Relaxed crystal structures

NaIn2As2 (C2/m), relaxed in r2SCAN+rVV10:
{"group": "C2/m", "cell": {"a": 8.421, "b": 4.375, "c": 6.903, "beta": 89.19}, "sites": [["Na", "2a", 0, 0, 0], ["In", "4i", 0.3414, 0, 0.6543], ["As", "4i", 0.3397, 0, 0.2501]]}

Rh2InGe (P21/c), relaxed in r2SCAN+rVV10:
{"group": "P2_1/c", "cell": {"a": 7.371, "b": 6.335, "c": 5.765, "beta": 89.95}, "sites": [["Rh", "4e", 0.0869, 0.2186, 0.4904], ["Rh", "4e", 0.3262, 0.7262, 0.0094], ["In", "4e", 0.3849, 0.1086, 0.2214], ["Ge", "4e", 0.1256, 0.5557, 0.2884]]}
